Relaxed point defects in TiSnO4 (P-421m)

Each is one defect in a periodic cell, named by the atoms that it adds and removes. Nearby atoms may have rearranged, and its site needn't be the most stable one. Unless it was free, the lattice is the bulk crystal's, which may come from another functional.

O in place of one Ti atom (O65Sn16Ti15, charge -2), loosely relaxed in r2SCAN+rVV10:
96
Lattice="0 9.3163 -6.184 9.3163 0 -6.184 -9.3163 0 -6.184" pbc="T T T"
O -0.883 7.873 -16.292
Sn -0.001 6.978 -14.676
O -1.477 5.589 -14.64
O -3.237 8.414 -14.646
O 1.46 8.382 -14.599
Ti 2.419 4.745 -13.177
O -0.692 3.548 -13.139
Ti -2.413 4.784 -13.062
O 0.925 6.049 -13.08
O -3.747 6.077 -13.087
O -5.573 7.889 -13.074
O -0.949 7.886 -13.06
O 3.72 7.878 -13.056
Ti -2.343 9.293 -13.102
Ti 2.351 9.299 -13.109
O -0.057 3.251 -11.884
O 1.374 3.716 -11.834
O -1.452 0.868 -11.683
O -3.259 3.725 -11.72
O 3.225 5.52 -11.665
O -6.059 5.591 -11.695
O -7.907 8.345 -11.655
O 1.396 8.354 -11.671
O -1.446 5.622 -11.65
Ti 0.001 6.989 -11.646
Ti 4.74 7.021 -11.635
Ti -4.747 7.062 -11.629
O 6.048 8.347 -11.635
O -3.27 8.374 -11.65
Sn -2.302 0.026 -10.07
Sn 2.291 0.035 -10.068
O -3.766 1.447 -10.108
O -5.535 3.228 -10.134
O 3.73 3.187 -10.105
Sn 2.292 4.61 -10.085
Sn 6.997 4.636 -10.064
Sn -6.979 4.653 -10.119
O 0.838 6.019 -10.134
O 5.524 6.048 -10.1
O -8.432 6.069 -10.117
O -3.791 6.083 -10.118
O 3.749 7.847 -10.14
O -5.57 7.898 -10.103
O -0.863 7.893 -10.107
Sn -2.328 9.311 -10.057
Sn 2.329 9.292 -10.075
O 0.976 1.458 -10.008
Sn -2.371 4.645 -10.043
O -1.197 3.122 -9.845
O -6.03 0.827 -8.476
Sn -4.681 2.323 -8.485
Sn -0.015 2.295 -8.537
Sn 4.672 2.32 -8.48
O -7.799 3.756 -8.491
O 3.207 5.528 -8.469
O -6.082 5.593 -8.492
Sn 0.003 6.95 -8.486
Sn -4.611 7.011 -8.482
Sn 4.624 6.99 -8.504
O 1.507 8.298 -8.483
O -1.42 0.8 -8.384
O 3.282 0.835 -8.403
O 6.148 3.725 -8.414
O -3.352 3.84 -8.365
O 1.4 3.789 -8.436
O -1.484 5.583 -8.405
O -3.203 8.429 -8.45
O -8.321 1.257 -7.1
Ti -7.082 0.041 -6.924
Ti 7.114 0.097 -6.878
O -3.723 1.396 -6.886
O 0.937 1.38 -6.867
O 5.582 1.39 -6.878
O -0.947 3.238 -6.857
O -5.601 3.255 -6.876
O 3.722 3.251 -6.897
Ti -2.338 4.626 -6.908
Ti 2.316 4.63 -6.938
O -3.745 6.047 -6.869
O 0.925 6.031 -6.873
O -0.9 7.916 -6.902
O -6.03 0.905 -5.498
O -1.411 0.911 -5.482
O 3.271 0.912 -5.484
Ti -4.685 2.288 -5.466
Ti -0.005 2.302 -5.487
Ti 4.683 2.296 -5.463
O -3.269 3.714 -5.464
O 1.403 3.707 -5.512
O -1.416 5.595 -5.476
Ti -0.004 7 -5.462
O -3.765 1.441 -3.932
O 0.899 1.41 -3.949
O -0.854 3.224 -3.909
O -1.448 0.957 -2.265
Sn 0.069 2.329 -2.297

O in place of one Ti atom (O65Sn16Ti15, charge -4), loosely relaxed in r2SCAN+rVV10:
96
Lattice="0 9.3163 -6.184 9.3163 0 -6.184 -9.3163 0 -6.184" pbc="T T T"
O -0.867 7.845 -16.263
Sn -2.307 9.298 -16.262
Sn 2.332 9.312 -16.236
O -1.423 5.529 -14.644
Sn 0.033 6.945 -14.645
O 1.501 8.342 -14.582
O -3.212 8.417 -14.63
Ti -2.306 4.63 -13.097
O -3.714 6.066 -13.058
O -5.56 7.888 -13.056
O -0.904 7.934 -13.091
Ti 2.343 9.287 -13.082
Ti 2.239 4.57 -13.015
O 0.912 6.048 -13.016
O 3.74 7.911 -13.048
O -0.723 3.863 -12.527
O -1.429 0.841 -11.662
O -6.05 5.567 -11.661
Ti -4.672 6.983 -11.667
O -7.897 8.344 -11.664
O -3.245 8.367 -11.673
O 1.415 8.385 -11.664
O 6.054 8.362 -11.66
O 1.571 3.731 -11.636
O -3.31 3.75 -11.647
O 3.311 5.609 -11.644
O -1.528 5.819 -11.578
Ti -0.065 6.978 -11.614
Ti 4.69 6.982 -11.636
O -3.743 1.441 -10.104
O -5.564 3.188 -10.091
O 3.774 3.195 -10.101
Sn 6.992 4.628 -10.072
Sn -2.332 4.668 -10.052
Sn 2.354 4.671 -10.061
O -8.409 6.072 -10.105
O -3.8 6.068 -10.091
O 0.88 6.077 -10.102
O 5.592 6.111 -10.104
O -5.549 7.881 -10.118
O -0.836 7.926 -10.077
O 3.789 7.858 -10.1
Sn -2.37 9.261 -10.06
Sn 2.366 9.289 -10.071
O 0.939 1.336 -10.012
O -0.951 3.318 -9.959
Sn -6.954 4.66 -10.042
Sn 0.017 2.319 -8.599
O -6.004 0.823 -8.464
Sn -4.634 2.307 -8.474
Sn 4.663 2.322 -8.476
O 5.945 3.875 -8.493
Sn -4.667 6.979 -8.475
Sn 0.023 6.977 -8.469
Sn 4.676 6.973 -8.472
O 1.509 8.342 -8.46
O 3.282 0.849 -8.406
O -1.457 0.879 -8.422
O -7.923 3.778 -8.44
O -3.267 3.796 -8.393
O 1.477 3.77 -8.416
O 3.235 5.547 -8.43
O -6.095 5.555 -8.429
O -1.476 5.617 -8.387
O -3.239 8.396 -8.436
O 7.955 2.931 -7.252
O -8.28 1.314 -7.081
Ti -2.305 0.015 -6.917
Ti -7.051 0.066 -6.905
Ti 7.101 0.097 -6.859
O -3.701 1.39 -6.865
O 0.939 1.391 -6.899
O 5.605 1.421 -6.886
O -5.579 3.219 -6.899
O -0.917 3.25 -6.886
O 3.716 3.236 -6.864
Ti 2.316 4.613 -6.897
Ti -2.329 4.668 -6.914
O -3.717 6.045 -6.87
O 0.935 6.024 -6.866
O -0.89 7.903 -6.872
O -6.018 0.909 -5.477
O -1.39 0.901 -5.475
O 3.298 0.913 -5.482
Ti -4.7 2.327 -5.451
Ti -0.008 2.312 -5.523
O -3.267 3.72 -5.484
O 1.407 3.721 -5.462
O -1.386 5.576 -5.471
Ti 4.702 2.328 -5.449
Ti 0.018 7.008 -5.448
O 0.945 1.414 -3.978
O -0.892 3.174 -3.953
O -3.741 1.442 -3.921
Sn 0.059 2.244 -2.354
O -1.397 0.8 -2.312

O in place of one Ti atom (O65Sn16Ti15, charge -1, atomic moments summing to 0.9 μB), loosely relaxed in r2SCAN+rVV10:
96
Lattice="0 9.3163 -6.184 9.3163 0 -6.184 -9.3163 0 -6.184" pbc="T T T"
O -0.895 7.863 -16.29
Sn -0.006 6.976 -14.674
O -1.442 5.536 -14.616
O -3.23 8.416 -14.641
O 1.454 8.383 -14.603
Ti 2.412 4.769 -13.209
Ti -2.44 4.792 -13.06
O 0.932 6.048 -13.082
O -3.745 6.081 -13.08
O -5.571 7.899 -13.077
O -0.946 7.898 -13.065
Ti -2.353 9.309 -13.106
Ti 2.352 9.296 -13.117
O -0.676 3.449 -13.018
O 3.715 7.869 -13.047
O 0.029 3.04 -11.869
O 1.269 3.72 -11.784
O -1.459 0.875 -11.687
O -3.261 3.734 -11.701
O 3.184 5.488 -11.664
O -6.058 5.603 -11.688
O -1.432 5.612 -11.657
O -7.908 8.349 -11.661
O -3.273 8.385 -11.66
O 1.396 8.353 -11.676
Ti -0.003 7.007 -11.641
Ti 4.755 7.016 -11.634
Ti -4.761 7.088 -11.617
O 6.05 8.341 -11.64
Sn -2.302 0.02 -10.068
Sn 2.274 0.047 -10.068
O -3.761 1.446 -10.114
O -5.542 3.231 -10.126
O 3.727 3.194 -10.103
Sn 6.999 4.627 -10.061
Sn -6.988 4.651 -10.122
O 0.842 6.025 -10.129
O 5.53 6.042 -10.094
O -8.428 6.076 -10.115
O -3.806 6.11 -10.117
O 3.747 7.827 -10.148
O -5.581 7.911 -10.096
O -0.871 7.893 -10.113
Sn 2.334 9.284 -10.078
O 0.952 1.456 -10.028
Sn 2.309 4.636 -10.038
Sn -2.39 4.685 -10.049
O -1.062 3.243 -9.937
O -6.026 0.818 -8.484
Sn -4.686 2.318 -8.487
Sn 0.011 2.293 -8.539
Sn 4.666 2.319 -8.476
O -7.831 3.772 -8.484
O -6.078 5.593 -8.491
Sn -4.611 7.033 -8.473
Sn -0.001 6.953 -8.486
Sn 4.63 7 -8.504
O 1.498 8.304 -8.486
O -3.204 8.439 -8.454
O 3.274 0.839 -8.407
O -1.448 0.86 -8.403
O 6.152 3.719 -8.404
O -3.292 3.791 -8.405
O 1.416 3.785 -8.422
O 3.223 5.541 -8.443
O -1.497 5.593 -8.411
O -8.315 1.267 -7.111
Ti -7.081 0.04 -6.935
Ti 7.112 0.098 -6.888
O -3.733 1.4 -6.883
O 0.936 1.379 -6.868
O 5.581 1.392 -6.872
O -0.933 3.238 -6.892
O -5.628 3.255 -6.883
O 3.725 3.254 -6.889
Ti -2.321 4.624 -6.901
Ti 2.324 4.636 -6.925
O -3.762 6.024 -6.877
O 0.921 6.03 -6.873
O -0.903 7.917 -6.897
O -6.04 0.911 -5.497
O -1.411 0.921 -5.484
O 3.272 0.906 -5.487
Ti -4.697 2.292 -5.462
Ti 0.001 2.295 -5.487
Ti 4.674 2.291 -5.459
O -3.267 3.712 -5.476
O 1.399 3.708 -5.511
O -1.413 5.585 -5.479
Ti 0.004 7 -5.463
O 0.904 1.406 -3.966
Sn -2.334 0.001 -3.878
O -3.77 1.447 -3.933
O -0.858 3.217 -3.911
O -1.448 0.965 -2.269
Sn 0.076 2.316 -2.322

O in place of one Ti atom (O65Sn16Ti15, charge -3, atomic moments summing to 0.9 μB), loosely relaxed in r2SCAN+rVV10:
96
Lattice="0 9.3163 -6.184 9.3163 0 -6.184 -9.3163 0 -6.184" pbc="T T T"
O -0.873 7.84 -16.26
Sn -2.291 9.307 -16.261
O -1.408 5.492 -14.588
Sn 0.025 6.937 -14.639
O 1.498 8.335 -14.587
O -3.207 8.42 -14.631
O -1.316 2.987 -13.374
Ti -2.414 4.693 -13.05
O -3.737 6.064 -13.063
O -5.559 7.895 -13.056
O -0.901 7.943 -13.092
Ti 2.328 9.274 -13.107
Ti 2.28 4.579 -13.027
O 0.887 6.014 -13.011
O 3.745 7.916 -13.038
O -0.714 3.708 -12.409
O -1.439 0.843 -11.694
O 1.595 3.735 -11.66
O -3.299 3.762 -11.66
O -6.053 5.58 -11.659
O -7.893 8.341 -11.664
O -3.252 8.368 -11.675
O 1.417 8.374 -11.675
O 6.06 8.358 -11.653
O 3.319 5.614 -11.641
O -1.546 5.82 -11.6
Ti -4.714 7.03 -11.631
Ti -0.059 6.986 -11.616
Ti 4.705 6.972 -11.628
Sn 2.306 0.023 -10.055
O -3.739 1.439 -10.118
O -5.553 3.197 -10.099
O 3.783 3.205 -10.101
Sn 7.011 4.624 -10.053
Sn 2.356 4.671 -10.061
O -8.419 6.066 -10.099
O -3.811 6.079 -10.088
O 0.877 6.075 -10.113
O 5.605 6.103 -10.09
O -5.565 7.9 -10.112
O -0.84 7.924 -10.079
O 3.796 7.858 -10.107
Sn -2.362 9.272 -10.062
Sn 2.367 9.274 -10.077
O 0.911 1.349 -10.032
O -0.947 3.341 -10.044
Sn -6.963 4.655 -10.042
Sn -2.345 4.696 -10.036
Sn 0.006 2.341 -8.625
O -6.015 0.834 -8.472
Sn -4.63 2.306 -8.482
Sn 4.662 2.317 -8.478
O 5.97 3.861 -8.465
Sn -4.67 6.985 -8.463
Sn 0.027 6.974 -8.471
Sn 4.672 6.985 -8.478
O 1.503 8.349 -8.463
O -3.243 8.397 -8.452
O -1.464 0.905 -8.43
O 3.275 0.85 -8.411
O -7.919 3.759 -8.433
O -3.244 3.781 -8.402
O 1.467 3.78 -8.423
O -6.099 5.568 -8.442
O -1.464 5.606 -8.389
O 3.236 5.553 -8.432
O -8.295 1.317 -7.048
Ti -2.31 0.016 -6.925
Ti -7.055 0.076 -6.914
Ti 7.089 0.059 -6.869
O -3.704 1.388 -6.869
O 0.94 1.39 -6.908
O 5.611 1.428 -6.884
O -5.554 3.229 -6.903
O -0.905 3.246 -6.911
O 3.717 3.239 -6.868
Ti 2.323 4.627 -6.903
Ti -2.324 4.66 -6.898
O -3.711 6.04 -6.872
O 0.939 6.028 -6.866
O -0.891 7.892 -6.872
O -6.019 0.913 -5.48
O -1.392 0.91 -5.48
O 3.295 0.91 -5.485
Ti 0.007 2.302 -5.535
Ti 4.66 2.287 -5.453
O -3.248 3.716 -5.475
O 1.408 3.721 -5.469
O -1.379 5.563 -5.465
Ti -4.694 2.325 -5.45
Ti 0.027 7.006 -5.443
O 0.954 1.396 -4.004
O -3.743 1.443 -3.922
O -0.88 3.163 -3.922
Sn 0.097 2.203 -2.368
O -1.403 0.827 -2.302

O in place of one Sn atom (O65Sn15Ti16, charge -2), loosely relaxed in r2SCAN+rVV10:
96
Lattice="0 9.3163 -6.184 9.3163 0 -6.184 -9.3163 0 -6.184" pbc="T T T"
O -0.864 7.933 -16.281
Sn -0.005 7.005 -14.657
O -1.444 5.578 -14.637
O 1.468 8.4 -14.604
O -3.142 8.463 -14.625
O -0.938 3.286 -13.118
Ti -2.267 4.61 -13.085
Ti 2.328 4.659 -13.093
O 0.933 6.058 -13.071
O -5.55 7.931 -13.078
O -0.91 7.949 -13.059
O 3.76 7.905 -13.053
O -3.706 6.085 -13.046
Ti -2.385 9.264 -12.994
O -1.39 0.936 -11.688
O 1.451 3.74 -11.694
O -3.307 3.761 -11.692
O 3.275 5.606 -11.653
O -1.414 5.655 -11.702
Ti -4.749 6.918 -11.67
O -7.89 8.348 -11.687
O -6.062 5.585 -11.646
Ti 0.017 6.992 -11.635
Ti 4.63 7.037 -11.606
O 1.459 8.314 -11.635
O -3.272 8.396 -11.618
O 6.068 8.412 -11.636
Ti 0.045 2.342 -11.446
O -0.918 3.342 -10.364
O 0.91 1.39 -10.2
Sn 2.319 0.02 -10.058
Sn -2.271 0.072 -10.058
O -3.71 1.487 -10.089
O -5.574 3.196 -10.116
O 3.756 3.204 -10.111
Sn 7.016 4.644 -10.075
Sn -7 4.657 -10.087
Sn -2.327 4.682 -10.084
Sn 2.325 4.652 -10.053
O -8.445 6.101 -10.105
O -3.756 6.116 -10.103
O 0.874 6.077 -10.111
O 5.604 6.114 -10.121
O -5.568 7.894 -10.109
O -0.885 7.879 -10.094
O 3.809 7.885 -10.077
Sn 2.343 9.304 -10.063
Sn -2.33 9.311 -10.03
Sn -4.656 2.336 -8.477
Sn 4.656 2.343 -8.477
O -3.268 3.815 -8.457
O -6.089 5.55 -8.456
O 3.266 5.561 -8.46
Sn -4.673 7.002 -8.495
Sn 0.005 6.978 -8.478
Sn 4.716 6.97 -8.466
O -6.065 0.88 -8.449
O 3.256 0.873 -8.425
O -7.862 3.776 -8.444
O 1.453 3.806 -8.428
O 6.068 3.8 -8.446
O -1.436 5.541 -8.423
O -3.223 8.419 -8.419
O 1.457 8.4 -8.443
O -1.463 1.021 -8.277
O -0.855 2.387 -8.183
Ti 2.215 4.54 -7.02
Ti 2.325 0.024 -6.919
Ti 6.993 0.015 -6.881
Ti -7.018 0.053 -6.912
O -8.351 1.387 -6.925
O -3.739 1.401 -6.866
O 5.605 1.413 -6.888
O -1.126 3.022 -6.931
O 3.702 3.227 -6.866
O -5.575 3.269 -6.883
Ti -2.42 4.722 -6.927
O -3.729 6.071 -6.881
O 0.936 6.066 -6.878
O -0.935 7.903 -6.871
O 1.039 1.31 -6.664
O -6.031 0.921 -5.495
Ti 0.068 2.221 -5.486
Ti 4.654 2.339 -5.457
O -3.273 3.737 -5.482
O 1.337 3.739 -5.482
O -1.356 5.517 -5.531
Ti 0.043 6.994 -5.468
O -1.394 0.89 -5.441
O 3.349 0.874 -5.447
Ti -4.661 2.323 -5.45
O 0.905 1.419 -3.896
O -3.752 1.451 -3.914
O -0.897 3.189 -3.914
Sn 0.002 2.336 -2.279
O -1.426 0.873 -2.233

O in place of one Sn atom (O65Sn15Ti16, charge -4), loosely relaxed in r2SCAN+rVV10:
96
Lattice="0 9.3163 -6.184 9.3163 0 -6.184 -9.3163 0 -6.184" pbc="T T T"
O -0.879 7.896 -16.273
Sn 2.317 9.302 -16.251
Sn -0.009 6.972 -14.663
O -1.465 5.559 -14.638
O -3.253 8.399 -14.648
O 1.449 8.381 -14.614
O -0.952 3.262 -13.112
Ti -2.297 4.587 -13.09
Ti 2.286 4.602 -13.134
O -3.756 6.026 -13.086
O 0.908 6.018 -13.076
O -5.61 7.894 -13.069
O -0.918 7.898 -13.062
O 3.735 7.912 -13.057
Ti 7.022 9.311 -13.092
O -1.417 0.909 -11.69
O -3.294 3.725 -11.69
O 1.416 3.711 -11.713
O -6.074 5.556 -11.701
O -1.433 5.608 -11.688
O 3.264 5.576 -11.734
Ti -4.66 6.976 -11.689
Ti 4.666 7.01 -11.68
O -3.286 8.33 -11.659
O 1.402 8.319 -11.658
O -7.926 8.375 -11.681
Ti -0.02 6.978 -11.642
O 6.066 8.378 -11.644
Ti -0.005 2.318 -11.41
O 0.902 1.344 -10.244
O -0.944 3.257 -10.225
Sn 2.391 4.666 -10.153
O -3.747 1.444 -10.112
O -5.554 3.194 -10.108
O 3.808 3.196 -10.134
Sn -2.337 4.641 -10.066
Sn 6.971 4.643 -10.076
Sn -6.969 4.668 -10.113
O 0.88 6.029 -10.116
O -8.441 6.086 -10.106
O -3.79 6.057 -10.101
O 5.512 6.062 -10.105
O -0.879 7.83 -10.093
O 3.728 7.845 -10.12
O -5.582 7.852 -10.106
Sn -2.355 9.248 -10.096
Sn 2.303 9.301 -10.073
Sn -2.309 0.014 -10.047
O 1.769 3.368 -8.676
O -6.079 0.85 -8.457
Sn -4.661 2.296 -8.487
Sn 4.66 2.297 -8.487
O -7.88 3.765 -8.48
O -6.107 5.538 -8.46
O 3.172 5.547 -8.464
Sn 0.021 6.918 -8.464
Sn -4.675 6.974 -8.481
Sn 4.639 6.98 -8.486
O 1.431 8.381 -8.452
O -1.467 0.846 -8.406
O 3.248 0.849 -8.445
O -3.267 3.769 -8.443
O 6.07 3.752 -8.448
O -1.496 5.579 -8.425
O -3.239 8.403 -8.446
O 0.748 4.153 -8.022
Ti -2.227 0.095 -6.993
Ti 2.25 4.557 -6.997
Ti -7.06 0.03 -6.897
Ti 2.24 0.06 -6.927
O -8.383 1.375 -6.939
O -3.716 1.403 -6.881
O 5.589 1.379 -6.885
O -5.612 3.221 -6.909
O 3.731 3.212 -6.877
Ti -2.323 4.582 -6.926
O -3.743 6.059 -6.877
O -0.94 7.913 -6.903
O 0.957 6.142 -6.798
O 0.984 1.336 -6.746
O -1.126 3.262 -6.647
Ti -0.012 2.328 -5.551
O -6.037 0.903 -5.504
O -1.395 0.87 -5.451
O 3.296 0.89 -5.458
Ti -4.654 2.313 -5.466
Ti 4.634 2.302 -5.465
O -3.365 3.762 -5.46
O -1.441 5.637 -5.465
O 1.388 3.701 -5.447
Ti -0.029 6.969 -5.443
O -3.765 1.408 -3.933
O 0.872 1.412 -3.907
O -0.922 3.204 -3.904
O -1.471 0.855 -2.273
Sn -0.022 2.312 -2.3

O in place of one Sn atom (O65Sn15Ti16, charge -1, atomic moments summing to 0.9 μB), loosely relaxed in r2SCAN+rVV10:
96
Lattice="0 9.3163 -6.184 9.3163 0 -6.184 -9.3163 0 -6.184" pbc="T T T"
O -0.873 7.927 -16.285
Sn -0.009 7.007 -14.66
O -1.441 5.578 -14.64
O 1.457 8.414 -14.608
O -3.131 8.488 -14.626
O -0.945 3.288 -13.08
Ti -2.275 4.617 -13.098
Ti 2.319 4.657 -13.092
O 0.928 6.065 -13.071
O -5.547 7.932 -13.079
O 3.744 7.898 -13.051
O -0.913 7.976 -13.066
O -3.697 6.092 -13.04
Ti -2.417 9.241 -12.96
O -1.4 0.924 -11.688
O 1.427 3.747 -11.681
O -3.308 3.768 -11.691
O -1.407 5.647 -11.694
O 3.269 5.603 -11.652
Ti -4.773 6.908 -11.662
O -7.893 8.358 -11.682
O 6.046 8.39 -11.672
O -6.067 5.58 -11.647
Ti 0.025 6.994 -11.629
Ti 4.603 7.03 -11.594
O 1.457 8.321 -11.629
O -3.273 8.391 -11.606
Ti 0.029 2.338 -11.427
O -0.957 3.298 -10.271
O 0.898 1.403 -10.189
Sn -2.318 0.017 -10.113
Sn 2.315 0.025 -10.061
O -3.702 1.479 -10.084
O -5.574 3.199 -10.115
O 3.771 3.214 -10.121
Sn 7.025 4.637 -10.084
Sn -7.007 4.654 -10.087
Sn -2.341 4.697 -10.09
Sn 2.323 4.651 -10.052
O -8.445 6.102 -10.107
O -3.773 6.118 -10.1
O 0.878 6.087 -10.109
O 5.609 6.114 -10.124
O -5.578 7.897 -10.118
O -0.885 7.89 -10.097
O 3.818 7.885 -10.066
Sn 2.355 9.303 -10.059
Sn -4.656 2.338 -8.48
Sn 4.662 2.345 -8.479
O -3.249 3.799 -8.453
O 6.074 3.8 -8.453
O -6.098 5.55 -8.451
O 3.265 5.555 -8.46
Sn -4.692 7.014 -8.504
Sn 0.002 6.986 -8.478
Sn 4.722 6.963 -8.461
O -6.068 0.885 -8.444
O 3.253 0.876 -8.43
O -7.866 3.773 -8.437
O 1.451 3.799 -8.425
O -1.442 5.551 -8.43
O -3.231 8.422 -8.426
O 1.457 8.407 -8.443
O -1.414 1.086 -8.3
O -0.73 2.306 -8.201
O -1.039 2.979 -7.054
Ti 2.221 4.542 -7.024
Ti 2.328 0.026 -6.922
Ti 6.994 0.014 -6.904
Ti -7.026 0.052 -6.916
O -8.358 1.392 -6.899
O -3.726 1.395 -6.88
O 5.605 1.414 -6.887
O 3.704 3.225 -6.868
O -5.576 3.27 -6.878
Ti -2.452 4.77 -6.941
O -3.743 6.076 -6.89
O 0.939 6.072 -6.883
O -0.938 7.906 -6.872
O 1.033 1.312 -6.656
O -6.028 0.925 -5.493
Ti 4.66 2.343 -5.46
O -3.23 3.717 -5.515
O 1.331 3.734 -5.486
O -1.354 5.514 -5.544
Ti 0.047 6.989 -5.472
O -1.402 0.91 -5.449
O 3.349 0.876 -5.445
Ti 0.102 2.199 -5.426
Ti -4.663 2.323 -5.449
O 0.91 1.419 -3.876
O -3.751 1.452 -3.917
O -0.887 3.188 -3.9
Sn -2.321 0.01 -3.834
O -1.42 0.88 -2.226
Sn -0.009 2.349 -2.247

O in place of one Sn atom (O65Sn15Ti16, charge -3, atomic moments summing to 0.9 μB), loosely relaxed in r2SCAN+rVV10:
96
Lattice="0 9.3163 -6.184 9.3163 0 -6.184 -9.3163 0 -6.184" pbc="T T T"
O -0.87 7.889 -16.293
Sn 2.315 9.297 -16.257
Sn -0.014 6.973 -14.669
O -3.244 8.393 -14.651
O -1.468 5.563 -14.639
O 1.449 8.38 -14.619
O -0.948 3.264 -13.107
Ti -2.29 4.586 -13.097
Ti 2.29 4.61 -13.13
O -3.76 6.023 -13.079
O 0.905 6.019 -13.081
O -5.611 7.885 -13.076
O -0.916 7.903 -13.062
O 3.747 7.92 -13.065
O 3.272 5.602 -11.753
O -1.419 0.91 -11.689
O -3.294 3.717 -11.69
O 1.422 3.725 -11.693
O -6.086 5.536 -11.705
O -1.434 5.611 -11.689
Ti -4.623 7.016 -11.686
Ti -0.019 6.977 -11.652
Ti 4.677 7.023 -11.674
O -3.284 8.345 -11.659
O 1.41 8.311 -11.658
O -7.919 8.353 -11.69
O 6.067 8.384 -11.644
Ti -0.004 2.321 -11.403
O 0.91 1.359 -10.226
O -0.933 3.26 -10.215
Sn 2.405 4.707 -10.179
O -3.747 1.442 -10.109
O -5.557 3.197 -10.111
O 3.767 3.206 -10.118
Sn -2.336 4.643 -10.075
Sn 6.978 4.637 -10.077
Sn -6.977 4.656 -10.08
O 0.866 6.016 -10.096
O -8.433 6.079 -10.11
O -3.793 6.057 -10.113
O 5.51 6.054 -10.11
O -5.584 7.846 -10.115
O -0.887 7.849 -10.113
O 3.73 7.838 -10.113
Sn -2.354 9.269 -10.093
Sn 2.308 9.304 -10.078
Sn -2.305 0.009 -10.047
O 1.681 3.404 -8.622
O -6.078 0.852 -8.457
Sn -4.666 2.301 -8.485
Sn 4.656 2.305 -8.486
O -7.879 3.757 -8.461
O -6.102 5.537 -8.45
O 3.157 5.51 -8.459
Sn -4.667 6.977 -8.488
Sn -0.007 6.961 -8.483
Sn 4.642 6.965 -8.484
O -3.229 8.403 -8.453
O 1.429 8.39 -8.456
O -1.461 0.857 -8.412
O 3.234 0.864 -8.45
O -3.266 3.772 -8.447
O 6.066 3.754 -8.448
O -1.488 5.575 -8.431
O 0.655 4.01 -7.986
Ti -2.227 0.096 -7.017
Ti -7.061 0.03 -6.912
Ti 7.015 0.004 -6.912
Ti 2.251 0.05 -6.931
O -8.378 1.374 -6.929
O -3.726 1.403 -6.88
O 5.587 1.38 -6.89
O -5.612 3.227 -6.901
O 3.72 3.215 -6.874
Ti -2.332 4.595 -6.931
Ti 2.306 4.583 -6.895
O -3.733 6.062 -6.88
O 0.946 6.103 -6.864
O -0.938 7.912 -6.893
O 0.993 1.337 -6.738
O -1.081 3.274 -6.682
O -6.034 0.897 -5.503
O -1.408 0.885 -5.462
O 3.304 0.888 -5.461
Ti -4.664 2.3 -5.466
Ti -0.019 2.298 -5.546
Ti 4.652 2.29 -5.45
O -3.344 3.748 -5.47
O -1.432 5.628 -5.47
Ti -0.022 6.957 -5.454
O 1.393 3.706 -5.448
O -3.775 1.42 -3.933
O 0.872 1.413 -3.907
O -0.914 3.202 -3.903
O -1.463 0.856 -2.27
Sn -0.019 2.31 -2.294

Ti in place of one O atom (O63Sn16Ti17, charge +2), loosely relaxed in r2SCAN+rVV10:
96
Lattice="0 9.3163 -6.184 9.3163 0 -6.184 -9.3163 0 -6.184" pbc="T T T"
O -0.851 7.893 -16.316
Sn -2.304 9.314 -16.31
Sn 0.002 6.976 -14.682
O 1.47 8.409 -14.692
O -1.484 5.619 -14.634
O -3.144 8.459 -14.647
Ti -2.329 4.664 -13.16
O -0.981 3.291 -13.104
Ti 2.335 4.659 -13.062
O -3.816 6.044 -13.093
O 0.954 6.104 -13.083
O -5.62 7.903 -13.062
O 3.718 7.908 -13.079
O -0.856 7.994 -13.079
Ti 2.224 8.988 -13.059
Ti 6.993 9.251 -13.115
O -1.452 0.954 -11.718
Ti -0.023 2.306 -11.66
O 1.378 3.701 -11.73
O -3.271 3.752 -11.67
O -1.439 5.623 -11.724
O -7.887 8.355 -11.674
O -3.222 8.377 -11.74
O 6.076 8.355 -11.703
O 3.215 5.575 -11.587
Ti -0.029 6.913 -11.627
Ti 4.637 6.897 -11.599
Ti -4.576 7.096 -11.648
O 1.464 8.273 -11.555
O -6.042 5.657 -11.507
O 0.832 1.387 -10.256
O -0.937 3.27 -10.212
O 3.838 8.027 -10.163
Sn 2.352 0.069 -10.104
O -3.783 1.411 -10.135
O -5.574 3.176 -10.14
O 3.833 3.213 -10.123
Sn -7.032 4.582 -10.061
Sn -2.332 4.721 -10.084
Sn 7.003 4.718 -10.109
O -8.478 6.018 -10.14
O 0.813 6.028 -10.123
O 5.558 6.144 -10.107
O -3.74 6.153 -10.127
O -0.914 7.867 -10.129
O -5.488 8.001 -10.082
Sn 2.232 4.513 -9.971
Sn -2.388 9.238 -10.049
Sn -0.041 2.454 -8.582
O 3.226 5.739 -8.56
O -1.422 0.947 -8.504
Sn -4.658 2.348 -8.482
Sn 4.792 2.311 -8.544
O -3.224 3.783 -8.486
O 6.139 3.788 -8.498
O -6.13 5.538 -8.466
Sn -4.689 6.943 -8.5
Sn 0.002 7.014 -8.511
Sn 4.693 7.129 -8.508
O 1.462 8.43 -8.488
O -6.077 0.908 -8.436
O 3.011 1.153 -8.368
O -7.899 3.752 -8.419
O -1.421 5.546 -8.432
O -3.239 8.369 -8.409
Ti -2.245 0.068 -6.991
Ti 2.15 2.45 -7.023
O 3.842 3.414 -6.969
Ti -7.045 0.007 -6.939
O -8.434 1.36 -6.92
O -3.689 1.416 -6.906
O 5.551 1.395 -6.897
O -5.563 3.296 -6.889
Ti -2.357 4.651 -6.929
Ti 2.606 5.139 -6.936
O -3.79 6.026 -6.879
O 0.965 6.057 -6.936
O -0.888 7.939 -6.901
O -1.018 3.241 -6.82
O 0.775 1.155 -6.63
O 3.111 1.107 -5.683
O 1.515 3.648 -5.701
O -6.076 0.967 -5.539
Ti -4.669 2.349 -5.483
O -3.263 3.745 -5.466
O -1.411 5.64 -5.537
O -1.505 0.934 -5.409
Ti -0.229 2.263 -5.407
Ti 4.808 2.341 -5.428
Ti 0.004 7.005 -5.447
O -3.827 1.329 -3.955
Sn 2.346 0.106 -3.902
O 0.871 1.481 -3.913
O -0.865 3.299 -3.916
O -1.502 0.902 -2.283
Sn -0.04 2.327 -2.293
